Relaxed surfaces of Ti6O11 (C2/m)

Miller indices refer to the conventional cell with roughly a = 10.0 Å, b = 3.8 Å, c = 10.2 Å, beta = 101.6°. A slab's termination, or an adsorbate's site, needn't be the most stable one. Unless it was free, the lattice is the bulk crystal's, which may come from another functional.

A (100) slab (66 O and 36 Ti atoms), relaxed in r2SCAN:
102
Lattice="7.5243 0 0 0 10.2442 0 0 0 29.4254" pbc="T T F"
O 0 0.417 7.673
O 7.523 4.165 7.9
O 3.763 4.471 7.884
Ti 0 2.222 8.207
O 1.99 2.199 8.336
O 5.532 2.199 8.335
O 0 7.762 8.4
Ti 3.761 2.812 8.537
O 3.761 7.917 8.509
Ti 7.523 5.762 8.723
Ti 3.762 6.064 8.832
Ti -0.001 9.404 9.004
O 1.87 5.942 9.086
O 5.654 5.945 9.088
Ti 3.761 9.402 9.486
O 1.882 9.801 9.6
O 5.641 9.801 9.599
O 3.761 1.288 9.999
O 0 1.567 10.041
Ti 1.891 1.589 10.348
Ti 5.631 1.593 10.343
O 7.523 5.29 10.576
O 3.762 5.573 10.636
O 2.054 3.439 10.857
O 5.47 3.441 10.857
Ti 1.864 5.412 11.032
Ti 5.659 5.411 11.034
O -0.001 9.249 11.189
O 3.762 9.094 11.292
O 1.794 7.225 11.654
O 5.729 7.224 11.661
Ti 1.794 9.213 11.742
Ti 5.728 9.211 11.741
O 1.88 0.966 12.271
O 5.644 0.969 12.263
Ti 1.893 3.026 12.764
Ti 5.632 3.027 12.765
O 1.879 5.013 12.896
O 5.645 5.013 12.899
O 0.001 2.974 13.174
O 3.761 2.966 13.222
Ti 1.878 6.838 13.556
Ti 5.648 6.839 13.561
O 1.864 8.824 13.632
O 5.659 8.827 13.631
O 3.764 6.823 13.907
O 7.523 6.813 13.93
Ti 1.88 0.387 14.173
Ti 5.645 0.393 14.164
O 0.002 0.587 14.571
O 3.76 0.577 14.575
O 1.879 2.439 14.855
O 5.645 2.449 14.851
Ti 0.001 2.639 15.252
Ti 3.761 2.633 15.261
O 5.642 6.447 15.518
O 1.882 6.457 15.496
O 0.017 4.446 15.793
O 3.746 4.443 15.795
Ti 0.003 6.432 15.87
Ti 3.758 6.431 15.865
O 5.644 0.06 16.204
O 1.88 0.052 16.251
O 0.002 8.257 16.529
O 3.76 8.257 16.526
Ti 7.513 0 16.661
Ti 3.774 10.243 16.66
O 0.001 2.06 17.154
O 3.762 2.057 17.162
Ti 0.087 4.057 17.683
Ti 3.677 4.059 17.684
O 0.087 6.045 17.771
O 3.677 6.046 17.764
O 5.644 4.176 18.133
O 1.882 4.021 18.236
Ti 0.017 7.858 18.394
Ti 3.746 7.859 18.391
O 3.936 9.829 18.569
O 7.351 9.831 18.568
O 5.644 7.697 18.79
O 1.882 7.98 18.849
Ti 3.774 1.433 19.082
Ti 7.514 1.436 19.078
O 1.882 1.459 19.385
O 5.644 1.738 19.426
O 3.765 3.47 19.826
O 7.523 3.469 19.825
Ti 5.644 3.868 19.939
O 0.011 7.328 20.339
O 3.752 7.325 20.337
Ti 1.882 3.866 20.421
Ti 5.643 7.206 20.594
Ti 1.882 7.509 20.702
Ti 5.644 0.213 20.889
O 5.644 5.353 20.916
O 1.881 5.508 21.026
O 3.873 0.827 21.09
O 7.416 0.827 21.089
Ti 1.881 0.804 21.219
O 5.643 8.799 21.541
O 1.883 9.105 21.526
O 1.881 2.609 21.753

A (112) slab (44 O and 24 Ti atoms), relaxed in r2SCAN:
68
Lattice="5.3524 0 0 0.7139 12.6905 0 0 0 27.2361" pbc="T T F"
O 2.579 11.963 7.349
O 5.311 11.187 7.699
Ti 4.036 12.383 8.234
O 2.82 6.813 8.368
O 5.51 5.711 8.599
Ti 1.418 11.351 8.714
O 3.149 1.369 9.162
Ti 4.322 6.931 9.354
O 0.242 0.24 9.529
Ti 1.645 6.012 9.585
O 3.364 11.553 9.744
O 1.366 10.033 10.054
O 4.045 8.767 10.201
O 0.822 7.389 10.341
Ti 4.481 1.706 10.493
O 3.522 5.976 10.615
Ti 1.975 0.616 10.707
O 1.454 4.65 11.041
Ti 3.119 10.165 11.139
O 0.923 1.992 11.292
O 4.134 3.367 11.273
Ti 5.613 8.969 11.313
O 3.68 0.599 11.695
O 2.157 11.897 12.041
Ti 3.085 4.866 12.137
O 4.75 10.579 12.221
Ti 0.445 3.651 12.334
O 2.074 9.252 12.443
O 5.29 7.89 12.85
O 4.821 5.102 13.041
O 2.584 6.469 13.074
Ti 3.855 12.164 13.227
O 2.115 3.732 13.331
Ti 1.058 10.968 13.32
O 5.337 2.49 13.905
Ti 1.755 7.944 13.916
Ti 4.311 6.748 14.009
O 2.632 1.12 14.195
O 5.582 12.444 14.162
O 2.876 11.023 14.386
O 0.739 9.66 14.793
Ti 1.655 2.571 14.902
O 3.416 8.333 15.015
Ti 4.368 1.356 15.099
O 0.656 7.015 15.195
O 3.772 5.622 15.541
O 1.177 4.23 15.944
Ti 2.553 9.943 15.923
O 3.318 2.855 15.963
Ti 5.047 8.747 16.097
O 0.646 1.572 16.195
Ti 5.477 5.606 16.529
O 3.93 0.246 16.621
Ti 2.971 4.515 16.743
O 1.992 11.524 16.895
O 4.121 10.145 17.035
O 1.447 8.879 17.182
O 4.802 7.36 17.492
Ti 0.455 0.21 17.651
O 1.858 5.982 17.707
Ti 3.845 11.981 17.882
O 4.303 4.852 18.074
Ti 1.396 7.561 18.523
O 1.942 0.511 18.637
O 5.346 12.099 18.868
Ti 4.13 6.529 19.002
O 2.855 7.726 19.537
O 5.587 6.95 19.887

A (201) slab (33 O and 18 Ti atoms), relaxed in r2SCAN with the first 17 atoms held:
51
Lattice="3.7621 0 0 -1.8811 12.2768 0 0 0 26.3032" pbc="T T F"
Ti 1.881 2.962 11.446
O 1.881 1.046 11.554
O 0 3.112 11.795
Ti 0 11.481 12.261
O 1.881 7.173 12.496
O 0 9.39 12.593
O 1.881 11.606 12.69
Ti 0 7.299 12.925
O 1.881 3.391 13.391
O 0 5.456 13.632
Ti 0 3.54 13.74
O 0 11.738 14.424
O 0 1.683 14.465
Ti 0 9.572 14.576
Ti 1.881 12.094 14.706
O 0 7.707 14.817
O 1.881 9.929 14.857
O 1.881 0.147 7.421
O 1.881 10.181 7.406
Ti 1.881 11.896 7.537
O 0 4.375 8.37
Ti 1.881 8.436 8.375
O 1.881 6.527 8.555
O 0 8.663 8.604
Ti 1.881 4.503 8.809
O 0 0.329 9.259
O 1.881 2.529 9.499
Ti 1.881 0.676 9.688
O 1.881 8.862 10.304
O 0 11.057 10.349
Ti 1.881 6.666 10.523
O 1.881 4.808 10.7
Ti 0 9.206 10.656
O 0 7.053 10.815
Ti 0 5.862 15.502
O 0 3.963 15.631
O 1.881 5.988 15.917
Ti 0 2.131 16.306
O 0 0.101 16.631
O 1.881 2.369 16.741
O 0 9.674 16.667
Ti 1.881 9.548 17.282
O 0 6.051 17.512
Ti 1.881 6.147 17.805
O 1.881 7.951 18.117
Ti 0 0.227 18.489
O 0 2.343 18.576
Ti 1.881 2.771 18.568
O 1.881 10.657 18.669
O 1.881 4.536 18.844
O 1.881 0.672 18.982

A (10-2) slab (55 O and 30 Ti atoms), relaxed in r2SCAN with the first 31 atoms held:
85
Lattice="3.7621 0 0 0 20.5924 0 0 0 26.5814" pbc="T T F"
O 0 7.136 11.123
Ti 0 1.098 11.344
O 0 3.089 11.371
Ti 0 5.08 11.397
O 0 19.634 11.618
O 1.881 0.781 11.669
Ti 1.881 19.195 11.698
O 1.881 17.27 11.906
O 0 14.309 12.234
Ti 0 12.369 12.424
O 1.881 12.006 12.536
O 0 10.389 12.647
Ti 1.881 10.026 12.759
O 1.881 8.086 12.95
O 0 5.125 13.277
O 0 1.022 13.514
Ti 0 3.2 13.485
O 1.881 2.76 13.565
Ti 1.881 0.705 13.839
Ti 1.881 17.314 13.786
O 1.881 19.306 13.812
Ti 0 14.819 14.14
O 1.881 15.259 14.06
O 0 16.997 14.111
O 0 12.894 14.348
O 1.881 9.933 14.675
Ti 1.881 7.993 14.866
O 0 7.63 14.978
O 1.881 6.013 15.089
Ti 0 5.65 15.201
O 0 3.71 15.391
O 1.881 0.201 7.349
O 0 2.418 7.329
Ti 0 0.625 7.634
O 0 19.14 7.566
Ti 1.881 18.801 7.975
O 1.881 16.992 8.057
O 0 13.618 8.437
O 0 9.703 8.543
O 1.881 11.392 8.499
Ti 0 11.873 8.769
Ti 1.881 9.394 8.947
O 1.881 7.45 8.979
Ti 0 2.979 9.112
O 0 5.135 9.082
Ti 1.881 5.544 9.143
O 1.881 3.436 9.159
O 0 1.005 9.433
O 1.881 18.759 9.784
Ti 1.881 16.709 9.877
O 0 16.342 10.023
Ti 0 14.38 10.189
O 1.881 14.752 10.153
O 0 12.351 10.52
O 1.881 9.527 10.781
O 1.881 5.442 11.126
Ti 1.881 7.593 11.068
O 1.881 0.79 15.743
O 1.881 17.319 15.989
O 0 19.004 16.108
Ti 1.881 19.433 16.126
Ti 0 12.878 16.233
O 0 14.975 16.2
Ti 0 16.991 16.421
O 0 10.851 16.538
Ti 1.881 10.392 16.575
O 1.881 12.555 16.618
O 1.881 8.461 16.847
O 0 5.662 17.125
Ti 1.881 1.238 17.515
O 1.881 3.273 17.453
Ti 0 3.641 17.476
O 0 1.666 17.825
O 1.881 20.043 17.866
Ti 0 14.801 18.148
O 0 16.721 18.155
Ti 1.881 12.417 18.586
O 1.881 14.491 18.607
Ti 1.881 8.581 18.682
O 1.881 10.501 18.669
O 0 12.744 18.787
Ti 0 6.136 18.871
O 0 8.27 19.086
O 0 4.384 19.218
O 1.881 6.596 19.158
